Relaxed surfaces of Ni3CuO (Pm-3m)

Miller indices refer to the conventional cell with roughly a = 3.9 Å. A slab's termination, or an adsorbate's site, needn't be the most stable one. Unless it was free, the lattice is the bulk crystal's, which may come from another functional.

A (310) slab (16 Cu, 48 Ni and 16 O atoms), relaxed in RPBE with the first 40 atoms held:
80
Lattice="7.645 0 0 0 12.0879 0 0 0 23.2059" pbc="T T F"
O 1.911 9.688 5.823
O 5.734 9.688 5.823
Ni 0 9.634 6.045
Ni 3.823 9.634 6.046
Cu 0 3.81 6.062
Cu 3.823 3.807 6.062
Ni 1.912 5.483 6.491
Ni 5.733 5.483 6.491
Ni 1.911 11.372 6.593
Ni 5.734 11.371 6.593
O 1.911 1.141 6.992
O 5.734 1.141 6.993
Ni 0 1.191 7.085
Ni 3.823 1.193 7.084
Cu 0 7.176 7.101
Cu 3.822 7.176 7.101
Ni 1.911 8.946 7.541
Ni 5.734 8.946 7.541
Ni 1.911 2.975 7.554
Ni 5.734 2.975 7.554
O 1.911 4.787 8.274
O 5.734 4.787 8.274
Ni 0 4.854 8.288
Ni 3.822 4.852 8.287
Cu 0 10.868 8.308
Cu 3.822 10.869 8.308
Ni 1.911 0.604 8.842
Ni 5.734 0.604 8.842
Ni 1.911 6.648 8.842
Ni 5.734 6.648 8.842
Cu 0 2.418 9.446
Cu 3.823 2.418 9.446
Ni 0 8.462 9.446
O 1.911 8.462 9.446
Ni 3.823 8.462 9.446
O 5.734 8.462 9.446
Ni 1.911 4.231 10.051
Ni 5.734 4.231 10.051
Ni 1.911 10.275 10.051
Ni 5.734 10.275 10.051
O 1.911 0.016 10.648
O 5.734 0.016 10.648
Cu 0 6.06 10.681
Cu 3.823 6.059 10.683
Ni 0 12.08 10.651
Ni 3.823 12.084 10.661
Ni 1.913 1.841 11.267
Ni 5.733 1.841 11.267
Ni 1.914 7.822 11.311
Ni 5.731 7.822 11.311
Ni 0 3.635 11.823
Ni 3.823 3.63 11.807
O 1.915 3.693 11.843
O 5.73 3.693 11.843
Cu 0 9.663 11.825
Cu 3.823 9.668 11.838
Ni 1.922 11.471 12.474
Ni 5.723 11.472 12.475
Ni 1.912 5.466 12.619
Ni 5.733 5.466 12.62
Cu 0 1.226 12.904
Cu 3.822 1.256 12.952
Ni 0 7.248 13.059
Ni 3.822 7.229 13.074
O 1.914 7.293 13.173
O 5.731 7.293 13.173
Ni 1.916 9.167 13.543
Ni 5.729 9.168 13.543
Ni 1.906 2.985 13.806
Ni 5.74 2.986 13.807
Ni 3.822 4.516 14.048
Cu 0 4.621 14.139
Ni 0 10.974 14.097
Ni 3.822 11.03 14.148
O 1.913 10.895 14.366
O 5.732 10.895 14.367
Ni 1.872 0.761 14.599
Ni 5.772 0.761 14.598
Ni 0 2.267 15.085
Cu 3.822 2.255 15.192

A (310) slab (16 Cu, 48 Ni and 16 O atoms), relaxed in RPBE with the first 40 atoms held:
80
Lattice="7.645 0 0 0 12.0879 0 0 0 23.2059" pbc="T T F"
Cu 3.822 2.248 5.501
Ni 0 2.263 5.614
Ni 1.872 0.751 6.097
Ni 5.773 0.751 6.098
O 1.913 10.878 6.331
O 5.731 10.878 6.331
Ni 3.822 11.014 6.538
Ni 3.822 4.532 6.632
Cu 0 4.63 6.558
Ni 0 10.963 6.579
Ni 1.911 2.983 6.878
Ni 5.734 2.984 6.877
Ni 1.917 9.148 7.156
Ni 5.728 9.148 7.156
O 1.913 7.291 7.592
O 5.731 7.291 7.592
Cu 3.822 1.233 7.742
Ni 0 7.23 7.681
Ni 3.822 7.212 7.669
Cu 0 1.206 7.789
Ni 1.912 5.449 8.118
Ni 5.733 5.449 8.117
Ni 1.921 11.458 8.22
Ni 5.724 11.459 8.22
Ni 0 3.626 8.842
O 1.911 3.626 8.842
Ni 3.823 3.626 8.842
O 5.734 3.626 8.842
Cu 0 9.67 8.842
Cu 3.823 9.67 8.842
Ni 1.911 1.813 9.446
Ni 5.734 1.813 9.446
Ni 1.911 7.857 9.446
Ni 5.734 7.857 9.446
Ni 0 0 10.051
O 1.911 0 10.051
Ni 3.823 0 10.051
O 5.734 0 10.051
Cu 0 6.044 10.051
Cu 3.823 6.044 10.051
Ni 1.909 4.204 10.633
Ni 5.736 4.204 10.633
Ni 1.912 10.272 10.657
Ni 5.733 10.272 10.657
Cu 0 2.398 11.262
Cu 3.823 2.399 11.266
Ni 0 8.477 11.288
O 1.911 8.454 11.268
Ni 3.823 8.476 11.289
O 5.734 8.454 11.268
Ni 1.911 6.613 11.813
Ni 5.734 6.613 11.813
Ni 1.912 0.636 11.895
Ni 5.733 0.636 11.895
Ni 0 4.835 12.403
O 1.911 4.765 12.41
Ni 3.822 4.832 12.402
O 5.734 4.765 12.41
Cu 0 10.882 12.401
Cu 3.822 10.883 12.4
Ni 1.911 2.975 13.172
Ni 5.734 2.975 13.172
Ni 1.911 8.926 13.169
Ni 5.734 8.926 13.169
Ni 0 1.191 13.645
Ni 3.823 1.194 13.648
Cu 0 7.156 13.588
Cu 3.822 7.157 13.588
O 1.911 1.146 13.75
O 5.734 1.145 13.75
Ni 1.911 11.366 14.119
Ni 5.734 11.366 14.119
Ni 1.912 5.493 14.188
Ni 5.733 5.493 14.188
Cu 3.823 3.835 14.65
Ni 0 9.624 14.649
Ni 3.823 9.624 14.648
Cu 0 3.838 14.65
O 1.911 9.678 14.882
O 5.734 9.678 14.882

A (310) slab with OH added as an adsorbate (16 Cu, 1 H, 48 Ni and 17 O atoms), relaxed in RPBE with the first 40 atoms held:
82
Lattice="7.645 0 0 0 12.0879 0 0 0 23.2059" pbc="T T F"
Cu 3.822 2.248 5.501
Ni 0 2.263 5.614
Ni 1.872 0.751 6.097
Ni 5.773 0.751 6.098
O 1.913 10.878 6.331
O 5.731 10.878 6.331
Ni 3.822 11.014 6.538
Ni 3.822 4.532 6.632
Cu 0 4.63 6.558
Ni 0 10.963 6.579
Ni 1.911 2.983 6.878
Ni 5.734 2.984 6.877
Ni 1.917 9.148 7.156
Ni 5.728 9.148 7.156
O 1.913 7.291 7.592
O 5.731 7.291 7.592
Cu 3.822 1.233 7.742
Ni 0 7.23 7.681
Ni 3.822 7.212 7.669
Cu 0 1.206 7.789
Ni 1.912 5.449 8.118
Ni 5.733 5.449 8.117
Ni 1.921 11.458 8.22
Ni 5.724 11.459 8.22
Ni 0 3.626 8.842
O 1.911 3.626 8.842
Ni 3.823 3.626 8.842
O 5.734 3.626 8.842
Cu 0 9.67 8.842
Cu 3.823 9.67 8.842
Ni 1.911 1.813 9.446
Ni 5.734 1.813 9.446
Ni 1.911 7.857 9.446
Ni 5.734 7.857 9.446
Ni 0 0 10.051
O 1.911 0 10.051
Ni 3.823 0 10.051
O 5.734 0 10.051
Cu 0 6.044 10.051
Cu 3.823 6.044 10.051
Ni 1.914 4.194 10.634
Ni 5.746 4.227 10.629
Ni 1.907 10.269 10.657
Ni 5.733 10.273 10.651
Cu 0.002 2.399 11.261
Cu 3.832 2.393 11.26
O 1.904 8.452 11.267
Ni 3.816 8.481 11.276
O 5.728 8.453 11.263
Ni 7.64 8.472 11.286
Ni 1.917 6.6 11.798
Ni 5.724 6.617 11.829
Ni 1.912 0.631 11.893
Ni 5.744 0.622 11.894
O 1.929 4.749 12.416
Ni 0.011 4.819 12.382
Ni 3.832 4.799 12.427
O 5.753 4.798 12.436
Cu 3.823 10.875 12.395
Cu 7.642 10.879 12.401
Ni 5.726 2.951 13.109
Ni 5.724 8.954 13.149
Ni 2.006 2.971 13.205
Ni 1.893 8.891 13.18
Cu 3.828 7.161 13.541
Ni 0.014 1.213 13.643
Ni 3.835 1.162 13.64
Cu 7.591 7.147 13.572
O 1.926 1.131 13.746
O 5.745 1.144 13.751
Ni 1.847 5.542 14.146
Ni 1.912 11.348 14.109
Ni 5.728 11.366 14.125
Ni 5.7 5.303 14.289
Cu 0.07 3.733 14.589
Ni 3.808 9.612 14.64
Ni 7.631 9.62 14.648
Cu 3.711 3.887 14.817
O 1.896 9.664 14.883
O 5.719 9.672 14.875
O 4.978 4.944 15.999
H 4.535 5.729 16.367

A (310) slab with OH added as an adsorbate (16 Cu, 1 H, 48 Ni and 17 O atoms), relaxed in RPBE with the first 40 atoms held:
82
Lattice="7.645 0 0 0 12.0879 0 0 0 23.2059" pbc="T T F"
Cu 3.822 2.248 5.501
Ni 0 2.263 5.614
Ni 1.872 0.751 6.097
Ni 5.773 0.751 6.098
O 1.913 10.878 6.331
O 5.731 10.878 6.331
Ni 3.822 11.014 6.538
Ni 3.822 4.532 6.632
Cu 0 4.63 6.558
Ni 0 10.963 6.579
Ni 1.911 2.983 6.878
Ni 5.734 2.984 6.877
Ni 1.917 9.148 7.156
Ni 5.728 9.148 7.156
O 1.913 7.291 7.592
O 5.731 7.291 7.592
Cu 3.822 1.233 7.742
Ni 0 7.23 7.681
Ni 3.822 7.212 7.669
Cu 0 1.206 7.789
Ni 1.912 5.449 8.118
Ni 5.733 5.449 8.117
Ni 1.921 11.458 8.22
Ni 5.724 11.459 8.22
Ni 0 3.626 8.842
O 1.911 3.626 8.842
Ni 3.823 3.626 8.842
O 5.734 3.626 8.842
Cu 0 9.67 8.842
Cu 3.823 9.67 8.842
Ni 1.911 1.813 9.446
Ni 5.734 1.813 9.446
Ni 1.911 7.857 9.446
Ni 5.734 7.857 9.446
Ni 0 0 10.051
O 1.911 0 10.051
Ni 3.823 0 10.051
O 5.734 0 10.051
Cu 0 6.044 10.051
Cu 3.823 6.044 10.051
Ni 1.909 4.193 10.636
Ni 5.737 4.275 10.62
Ni 1.912 10.264 10.635
Ni 5.734 10.278 10.692
Cu 0.014 2.404 11.232
Cu 3.808 2.404 11.235
O 5.734 8.468 11.201
O 1.912 8.455 11.265
Ni 3.84 8.483 11.333
Ni 7.628 8.483 11.333
Ni 1.912 6.596 11.805
Ni 5.733 0.582 11.884
Ni 1.912 0.675 11.89
Ni 5.734 6.703 11.942
O 1.912 4.741 12.42
Ni 3.828 4.82 12.41
O 5.734 4.82 12.414
Ni 7.641 4.823 12.411
Cu 0.046 10.919 12.38
Cu 3.777 10.919 12.379
Ni 5.734 2.928 12.902
Ni 1.911 9.017 13.142
Ni 1.912 3.009 13.285
Ni 3.83 1.214 13.628
Ni 7.639 1.213 13.626
Cu 0.203 7.149 13.627
Cu 3.621 7.149 13.627
O 1.912 1.175 13.748
O 5.734 1.163 13.715
Ni 5.734 8.26 14.007
Ni 5.734 11.337 14.031
Ni 1.912 5.393 14.206
Ni 1.912 11.43 14.173
Ni 5.734 5.903 14.331
Ni 3.825 9.716 14.611
Ni 7.644 9.715 14.612
Cu 3.942 3.801 14.674
Cu 7.526 3.802 14.674
O 1.912 9.726 14.876
O 5.734 9.784 15.025
O 5.735 4.343 15.618
H 5.735 4.63 16.546

A (310) slab with OH added as an adsorbate (16 Cu, 1 H, 48 Ni and 17 O atoms), relaxed in RPBE with the first 40 atoms held:
82
Lattice="7.645 0 0 0 12.0879 0 0 0 23.2059" pbc="T T F"
Cu 3.822 2.248 5.501
Ni 0 2.263 5.614
Ni 1.872 0.751 6.097
Ni 5.773 0.751 6.098
O 1.913 10.878 6.331
O 5.731 10.878 6.331
Ni 3.822 11.014 6.538
Ni 3.822 4.532 6.632
Cu 0 4.63 6.558
Ni 0 10.963 6.579
Ni 1.911 2.983 6.878
Ni 5.734 2.984 6.877
Ni 1.917 9.148 7.156
Ni 5.728 9.148 7.156
O 1.913 7.291 7.592
O 5.731 7.291 7.592
Cu 3.822 1.233 7.742
Ni 0 7.23 7.681
Ni 3.822 7.212 7.669
Cu 0 1.206 7.789
Ni 1.912 5.449 8.118
Ni 5.733 5.449 8.117
Ni 1.921 11.458 8.22
Ni 5.724 11.459 8.22
Ni 0 3.626 8.842
O 1.911 3.626 8.842
Ni 3.823 3.626 8.842
O 5.734 3.626 8.842
Cu 0 9.67 8.842
Cu 3.823 9.67 8.842
Ni 1.911 1.813 9.446
Ni 5.734 1.813 9.446
Ni 1.911 7.857 9.446
Ni 5.734 7.857 9.446
Ni 0 0 10.051
O 1.911 0 10.051
Ni 3.823 0 10.051
O 5.734 0 10.051
Cu 0 6.044 10.051
Cu 3.823 6.044 10.051
Ni 1.912 10.272 10.631
Ni 5.733 10.252 10.623
Ni 1.909 4.225 10.682
Ni 5.735 4.221 10.665
O 5.733 8.358 11.216
Ni 3.824 8.471 11.205
Ni 7.643 8.472 11.204
Cu 0.011 2.403 11.25
Cu 3.812 2.404 11.254
O 1.912 8.474 11.257
Ni 1.911 6.609 11.773
Ni 5.733 0.499 11.926
Ni 1.912 0.598 11.892
Ni 5.734 6.563 11.901
Cu 0.024 10.84 12.39
Cu 3.799 10.84 12.391
O 5.734 4.716 12.482
O 1.911 4.723 12.56
Ni 3.827 4.85 12.603
Ni 7.641 4.851 12.604
Ni 5.734 2.867 12.943
Ni 5.735 9.215 12.928
Ni 1.911 2.912 13.043
Ni 1.911 9.022 13.14
Ni 3.832 1.052 13.55
Ni 7.636 1.051 13.547
Cu 0.018 7.378 13.488
Cu 3.805 7.377 13.488
O 1.911 1.177 13.772
O 5.734 1.159 13.783
Ni 1.912 5.846 14.168
Ni 5.734 11.322 14.197
Ni 1.911 11.399 14.165
Ni 3.855 9.686 14.694
Ni 7.613 9.685 14.694
O 1.911 9.708 14.877
Ni 5.734 7.944 14.971
Cu 4.336 5.651 15.077
Cu 7.13 5.65 15.076
O 5.734 9.789 15.347
O 5.734 4.948 16.232
H 5.734 5.359 17.112

A (310) slab with O2H added as an adsorbate (16 Cu, 1 H, 48 Ni and 18 O atoms), relaxed in RPBE with the first 40 atoms held:
83
Lattice="7.645 0 0 0 12.0879 0 0 0 23.2059" pbc="T T F"
Cu 3.822 2.248 5.501
Ni 0 2.263 5.614
Ni 1.872 0.751 6.097
Ni 5.773 0.751 6.098
O 1.913 10.878 6.331
O 5.731 10.878 6.331
Ni 3.822 11.014 6.538
Ni 3.822 4.532 6.632
Cu 0 4.63 6.558
Ni 0 10.963 6.579
Ni 1.911 2.983 6.878
Ni 5.734 2.984 6.877
Ni 1.917 9.148 7.156
Ni 5.728 9.148 7.156
O 1.913 7.291 7.592
O 5.731 7.291 7.592
Cu 3.822 1.233 7.742
Ni 0 7.23 7.681
Ni 3.822 7.212 7.669
Cu 0 1.206 7.789
Ni 1.912 5.449 8.118
Ni 5.733 5.449 8.117
Ni 1.921 11.458 8.22
Ni 5.724 11.459 8.22
Ni 0 3.626 8.842
O 1.911 3.626 8.842
Ni 3.823 3.626 8.842
O 5.734 3.626 8.842
Cu 0 9.67 8.842
Cu 3.823 9.67 8.842
Ni 1.911 1.813 9.446
Ni 5.734 1.813 9.446
Ni 1.911 7.857 9.446
Ni 5.734 7.857 9.446
Ni 0 0 10.051
O 1.911 0 10.051
Ni 3.823 0 10.051
O 5.734 0 10.051
Cu 0 6.044 10.051
Cu 3.823 6.044 10.051
Ni 1.915 4.202 10.634
Ni 5.724 4.242 10.61
Ni 1.908 10.264 10.644
Ni 5.742 10.27 10.653
Cu 7.64 2.393 11.249
Cu 3.817 2.402 11.255
Ni 0.003 8.448 11.329
O 1.911 8.45 11.265
Ni 3.828 8.466 11.28
O 5.74 8.457 11.268
Ni 1.903 6.607 11.807
Ni 1.908 0.63 11.887
Ni 5.725 0.619 11.887
Ni 5.768 6.644 11.903
O 1.902 4.746 12.446
Ni 3.805 4.84 12.393
O 5.706 4.806 12.386
Ni 7.625 4.787 12.403
Cu 0.007 10.884 12.393
Cu 3.821 10.881 12.392
Ni 5.722 2.958 13.071
Ni 1.94 8.99 13.127
Ni 1.849 2.958 13.173
Ni 5.748 8.961 13.163
Ni 3.813 1.204 13.635
Ni 7.631 1.188 13.643
Cu 3.842 7.155 13.566
O 1.901 1.148 13.737
O 5.718 1.155 13.736
Cu 7.642 7.228 13.726
Ni 1.923 11.393 14.132
Ni 5.734 11.38 14.107
Ni 1.807 5.509 14.192
Ni 5.725 5.264 14.301
Cu 3.741 3.753 14.596
Ni 3.84 9.629 14.643
Cu 7.623 3.665 14.743
Ni 0.021 9.723 14.672
O 1.936 9.7 14.85
O 5.751 9.699 14.878
O 1.059 6.646 15.438
O 6.467 4.738 15.787
H 0.388 6.121 15.929

A (310) slab with O2H added as an adsorbate (16 Cu, 1 H, 48 Ni and 18 O atoms), relaxed in RPBE with the first 40 atoms held:
83
Lattice="7.645 0 0 0 12.0879 0 0 0 23.2059" pbc="T T F"
Cu 3.822 2.248 5.501
Ni 0 2.263 5.614
Ni 1.872 0.751 6.097
Ni 5.773 0.751 6.098
O 1.913 10.878 6.331
O 5.731 10.878 6.331
Ni 3.822 11.014 6.538
Ni 3.822 4.532 6.632
Cu 0 4.63 6.558
Ni 0 10.963 6.579
Ni 1.911 2.983 6.878
Ni 5.734 2.984 6.877
Ni 1.917 9.148 7.156
Ni 5.728 9.148 7.156
O 1.913 7.291 7.592
O 5.731 7.291 7.592
Cu 3.822 1.233 7.742
Ni 0 7.23 7.681
Ni 3.822 7.212 7.669
Cu 0 1.206 7.789
Ni 1.912 5.449 8.118
Ni 5.733 5.449 8.117
Ni 1.921 11.458 8.22
Ni 5.724 11.459 8.22
Ni 0 3.626 8.842
O 1.911 3.626 8.842
Ni 3.823 3.626 8.842
O 5.734 3.626 8.842
Cu 0 9.67 8.842
Cu 3.823 9.67 8.842
Ni 1.911 1.813 9.446
Ni 5.734 1.813 9.446
Ni 1.911 7.857 9.446
Ni 5.734 7.857 9.446
Ni 0 0 10.051
O 1.911 0 10.051
Ni 3.823 0 10.051
O 5.734 0 10.051
Cu 0 6.044 10.051
Cu 3.823 6.044 10.051
Ni 1.907 4.215 10.632
Ni 5.729 4.208 10.628
Ni 1.918 10.264 10.643
Ni 5.73 10.265 10.649
Cu 0.001 2.394 11.255
Cu 3.818 2.397 11.264
O 1.916 8.449 11.267
Ni 3.825 8.449 11.33
Ni 0.001 8.471 11.286
O 5.734 8.452 11.267
Ni 1.928 6.619 11.843
Ni 5.711 6.615 11.841
Ni 1.912 0.615 11.889
Ni 5.734 0.622 11.887
Ni 3.817 4.836 12.396
O 5.724 4.759 12.412
Ni 7.635 4.817 12.37
Cu 0.007 10.874 12.389
Cu 3.823 10.89 12.375
O 1.897 4.782 12.453
Ni 1.906 2.939 13.111
Ni 5.726 2.954 13.142
Ni 1.908 8.97 13.143
Ni 5.75 8.924 13.171
Ni 0.001 1.175 13.645
Cu 0.01 7.144 13.554
O 1.911 1.131 13.738
O 5.737 1.133 13.734
Ni 3.824 1.175 13.656
Cu 3.827 7.173 13.686
Ni 1.91 11.371 14.135
Ni 5.752 11.364 14.111
Ni 5.769 5.433 14.177
Ni 1.918 5.39 14.275
Cu 3.835 3.711 14.592
Cu 7.634 3.726 14.589
Ni 0.009 9.605 14.621
Ni 3.84 9.736 14.616
O 1.923 9.671 14.886
O 5.749 9.682 14.881
O 2.134 5.902 15.961
O 3.275 6.94 15.951
H 2.747 7.735 16.172

A (310) slab with O2H added as an adsorbate (16 Cu, 1 H, 48 Ni and 18 O atoms), relaxed in RPBE with the first 40 atoms held:
83
Lattice="7.645 0 0 0 12.0879 0 0 0 23.2059" pbc="T T F"
Cu 3.822 2.248 5.501
Ni 0 2.263 5.614
Ni 1.872 0.751 6.097
Ni 5.773 0.751 6.098
O 1.913 10.878 6.331
O 5.731 10.878 6.331
Ni 3.822 11.014 6.538
Ni 3.822 4.532 6.632
Cu 0 4.63 6.558
Ni 0 10.963 6.579
Ni 1.911 2.983 6.878
Ni 5.734 2.984 6.877
Ni 1.917 9.148 7.156
Ni 5.728 9.148 7.156
O 1.913 7.291 7.592
O 5.731 7.291 7.592
Cu 3.822 1.233 7.742
Ni 0 7.23 7.681
Ni 3.822 7.212 7.669
Cu 0 1.206 7.789
Ni 1.912 5.449 8.118
Ni 5.733 5.449 8.117
Ni 1.921 11.458 8.22
Ni 5.724 11.459 8.22
Ni 0 3.626 8.842
O 1.911 3.626 8.842
Ni 3.823 3.626 8.842
O 5.734 3.626 8.842
Cu 0 9.67 8.842
Cu 3.823 9.67 8.842
Ni 1.911 1.813 9.446
Ni 5.734 1.813 9.446
Ni 1.911 7.857 9.446
Ni 5.734 7.857 9.446
Ni 0 0 10.051
O 1.911 0 10.051
Ni 3.823 0 10.051
O 5.734 0 10.051
Cu 0 6.044 10.051
Cu 3.823 6.044 10.051
Ni 5.734 10.27 10.627
Ni 1.912 4.201 10.657
Ni 5.735 4.225 10.665
Ni 1.912 10.261 10.666
O 1.912 8.407 11.248
Ni 0.001 8.454 11.228
Ni 3.823 8.455 11.229
O 5.734 8.466 11.249
Cu 0.002 2.413 11.258
Cu 3.821 2.413 11.262
Ni 5.735 6.613 11.799
Ni 1.913 0.64 11.875
Ni 5.733 0.601 11.885
Ni 1.912 6.585 11.885
O 1.913 4.741 12.432
Cu 3.83 10.827 12.373
Cu 7.638 10.826 12.373
O 5.735 4.718 12.531
Ni 3.823 4.846 12.515
Ni 0.001 4.85 12.513
Ni 5.735 2.911 13.044
Ni 1.912 9.027 13.07
Ni 5.735 9.019 13.11
Ni 1.909 2.942 13.156
Ni 3.827 1.029 13.521
Ni 7.641 1.028 13.516
Cu 3.864 7.317 13.542
Cu 7.607 7.317 13.543
O 1.911 1.136 13.752
O 5.734 1.185 13.791
Ni 1.911 11.358 14.074
Ni 5.734 11.398 14.136
Ni 5.735 5.671 14.169
Ni 3.845 9.669 14.68
Ni 7.624 9.67 14.679
O 1.912 9.66 14.94
O 5.734 9.703 14.863
O 1.904 3.772 14.955
Cu 0.519 5.448 15.009
Cu 3.311 5.447 15.006
Ni 1.912 7.788 15.249
H 1.9 3.168 15.719
O 1.917 6.247 16.104

A (310) slab with O2H added as an adsorbate (16 Cu, 1 H, 48 Ni and 18 O atoms), relaxed in RPBE with the first 40 atoms held:
83
Lattice="7.645 0 0 0 12.0879 0 0 0 23.2059" pbc="T T F"
O 1.911 9.688 5.823
O 5.734 9.688 5.823
Ni 0 9.634 6.045
Ni 3.823 9.634 6.046
Cu 0 3.81 6.062
Cu 3.823 3.807 6.062
Ni 1.912 5.483 6.491
Ni 5.733 5.483 6.491
Ni 1.911 11.372 6.593
Ni 5.734 11.371 6.593
O 1.911 1.141 6.992
O 5.734 1.141 6.993
Ni 0 1.191 7.085
Ni 3.823 1.193 7.084
Cu 0 7.176 7.101
Cu 3.822 7.176 7.101
Ni 1.911 8.946 7.541
Ni 5.734 8.946 7.541
Ni 1.911 2.975 7.554
Ni 5.734 2.975 7.554
O 1.911 4.787 8.274
O 5.734 4.787 8.274
Ni 0 4.854 8.288
Ni 3.822 4.852 8.287
Cu 0 10.868 8.308
Cu 3.822 10.869 8.308
Ni 1.911 0.604 8.842
Ni 5.734 0.604 8.842
Ni 1.911 6.648 8.842
Ni 5.734 6.648 8.842
Cu 0 2.418 9.446
Cu 3.823 2.418 9.446
Ni 0 8.462 9.446
O 1.911 8.462 9.446
Ni 3.823 8.462 9.446
O 5.734 8.462 9.446
Ni 1.911 4.231 10.051
Ni 5.734 4.231 10.051
Ni 1.911 10.275 10.051
Ni 5.734 10.275 10.051
O 1.91 0.013 10.646
O 5.736 0.005 10.657
Cu 0 6.06 10.678
Cu 3.821 6.056 10.685
Ni 3.824 12.082 10.661
Ni 7.643 12.083 10.664
Ni 1.908 1.834 11.265
Ni 5.738 1.836 11.261
Ni 1.915 7.824 11.308
Ni 5.727 7.818 11.303
Ni 0.004 3.63 11.824
Ni 3.825 3.617 11.802
O 1.92 3.694 11.836
O 5.732 3.695 11.848
Cu 3.827 9.669 11.835
Cu 7.64 9.659 11.816
Ni 1.92 11.459 12.467
Ni 5.721 11.551 12.531
Ni 1.893 5.477 12.596
Ni 5.742 5.47 12.609
Cu 7.636 1.234 12.948
Cu 3.84 1.244 12.955
Ni 3.819 7.223 13.079
Ni 7.642 7.259 13.054
O 1.911 7.294 13.17
O 5.727 7.293 13.163
Ni 1.921 9.163 13.541
Ni 5.725 9.154 13.544
Ni 5.741 2.964 13.727
Ni 1.864 2.999 13.76
Ni 3.813 4.589 13.998
Cu 7.64 4.623 14.135
Ni 0.008 10.921 14.078
Ni 3.825 11.014 14.138
O 5.734 10.866 14.336
O 1.916 10.894 14.368
Ni 1.912 0.757 14.557
Ni 5.751 0.773 14.768
Cu 3.753 2.351 15.143
Ni 0.081 2.277 15.176
O 6.422 1.606 16.318
O 7.062 0.508 17.284
H 6.587 0.777 18.095

A (310) slab (16 Cu, 48 Ni and 16 O atoms, net moment 1.2 μB), relaxed in r2SCAN with the first 30 atoms held:
80
Lattice="7.4882 0 0 -0.31 11.9092 0 0 0 22.9627" pbc="T T F"
Ni 1.833 2.93 10.011
Ni 5.577 2.93 10.011
Ni 1.678 8.884 10.011
Ni 5.422 8.884 10.011
Ni -0.077 4.706 10.599
O 1.795 4.706 10.599
Ni 3.667 4.706 10.599
O 5.539 4.706 10.599
Cu -0.232 10.661 10.599
Cu 3.512 10.661 10.599
Ni 1.911 0.529 11.187
Ni 5.655 0.529 11.187
Ni 1.756 6.483 11.187
Ni 5.5 6.483 11.187
Cu 0 2.305 11.775
Cu 3.744 2.305 11.775
Ni -0.155 8.26 11.775
O 1.717 8.26 11.775
Ni 3.589 8.26 11.775
O 5.461 8.26 11.775
Ni 1.833 4.082 12.364
Ni 5.577 4.082 12.364
Ni 1.678 10.037 12.364
Ni 5.422 10.037 12.364
Cu -0.077 5.859 12.952
Cu 3.667 5.859 12.952
Ni -0.232 11.814 12.952
O 1.64 11.814 12.952
Ni 3.512 11.814 12.952
O 5.384 11.814 12.952
O 1.866 5.922 7.026
O 5.61 5.923 7.027
Cu 3.754 0.137 7.322
Cu 0.011 0.152 7.316
Ni -0.005 5.803 7.303
Ni 3.738 5.802 7.306
Ni 1.877 1.812 7.641
Ni 5.605 1.815 7.64
Ni 1.758 7.545 7.918
Ni 5.502 7.549 7.908
O 1.635 9.416 8.198
O 5.379 9.419 8.202
Cu -0.025 3.419 8.326
Cu 3.719 3.424 8.33
Ni -0.236 9.478 8.29
Ni 3.509 9.482 8.289
Ni 1.835 5.2 8.73
Ni 5.579 5.201 8.73
Ni 1.579 11.222 8.757
Ni 5.331 11.225 8.76
O 1.861 1.103 9.462
O 5.615 1.107 9.452
Ni -0.004 1.156 9.485
Ni 3.74 1.158 9.486
Cu -0.128 7.072 9.513
Cu 3.621 7.074 9.514
Ni 5.603 1.776 13.466
Ni 1.768 7.605 13.572
Ni 5.507 7.614 13.575
Ni 1.886 1.664 13.771
Cu -0.148 9.407 13.914
Cu 3.659 9.375 14.037
Ni -0.017 3.448 14.121
Ni 3.72 3.511 14.121
O 1.858 3.562 14.142
O 5.589 3.562 14.146
Ni 1.837 5.318 14.673
Ni 5.59 5.337 14.651
Ni 5.171 11.275 14.877
Ni 7.219 1.156 15.028
Cu 3.97 1.286 15.16
Ni -0.048 7.111 15.164
Ni 3.699 7.137 15.171
Ni 2.543 11.088 15.24
O 1.824 7.011 15.444
O 5.57 7.034 15.448
Ni 1.674 9 15.495
Ni 5.62 9.035 15.523
Cu 0.033 10.867 15.747
Ni 1.777 0.948 16.108

A (310) slab (16 Cu, 48 Ni and 16 O atoms, net moment 1.1 μB), relaxed in r2SCAN with the first 40 atoms held:
80
Lattice="7.4882 0 0 -0.31 11.9092 0 0 0 22.9627" pbc="T T F"
O 1.866 5.922 5.776
O 5.61 5.923 5.777
Cu 3.754 0.137 6.072
Cu 0.011 0.152 6.066
Ni -0.005 5.803 6.053
Ni 3.738 5.802 6.056
Ni 1.877 1.812 6.391
Ni 5.605 1.815 6.39
Ni 1.758 7.545 6.668
Ni 5.502 7.549 6.658
O 1.635 9.416 6.948
O 5.379 9.419 6.952
Ni -0.236 9.478 7.04
Ni 3.509 9.482 7.039
Cu -0.025 3.419 7.076
Cu 3.719 3.424 7.08
Ni 1.835 5.2 7.48
Ni 5.579 5.201 7.48
Ni 1.579 11.222 7.507
Ni 5.331 11.225 7.51
O 1.861 1.103 8.212
O 5.615 1.107 8.202
Ni -0.004 1.156 8.235
Ni 3.74 1.158 8.236
Cu -0.128 7.072 8.263
Cu 3.621 7.074 8.264
Ni 1.833 2.93 8.761
Ni 5.577 2.93 8.761
Ni 1.678 8.884 8.761
Ni 5.422 8.884 8.761
Ni -0.077 4.706 9.349
O 1.795 4.706 9.349
Ni 3.667 4.706 9.349
O 5.539 4.706 9.349
Cu -0.232 10.661 9.349
Cu 3.512 10.661 9.349
Ni 1.911 0.529 9.937
Ni 5.655 0.529 9.937
Ni 1.756 6.483 9.937
Ni 5.5 6.483 9.937
Cu -0.004 2.328 10.546
Cu 3.689 2.346 10.538
Ni -0.147 8.254 10.495
O 1.729 8.292 10.524
Ni 3.593 8.253 10.525
O 5.468 8.277 10.517
Ni 1.806 4.074 11.141
Ni 5.552 4.126 11.133
Ni 5.409 10.078 11.097
Ni 1.697 10.085 11.158
Cu -0.075 5.871 11.675
Cu 3.658 5.874 11.681
O 1.592 11.877 11.665
Ni 3.454 11.856 11.737
O 5.343 11.865 11.703
Ni -0.26 11.86 11.784
Ni 5.573 1.817 12.214
Ni 1.761 7.628 12.31
Ni 5.501 7.639 12.313
Ni 1.858 1.703 12.542
Cu -0.164 9.426 12.634
Cu 3.652 9.409 12.776
Ni -0.046 3.48 12.895
Ni 3.694 3.545 12.892
O 1.83 3.591 12.93
O 5.563 3.596 12.91
Ni 1.826 5.355 13.425
Ni 5.579 5.373 13.402
Ni 5.15 11.307 13.629
Ni 7.173 1.205 13.818
Cu 3.957 1.322 13.929
Ni -0.057 7.139 13.895
Ni 3.691 7.172 13.905
Ni 2.572 11.107 14.04
O 1.815 7.051 14.185
O 5.563 7.071 14.194
Ni 1.658 9.034 14.222
Ni 5.614 9.066 14.257
Cu 0.027 10.898 14.462
Ni 1.757 0.961 14.856
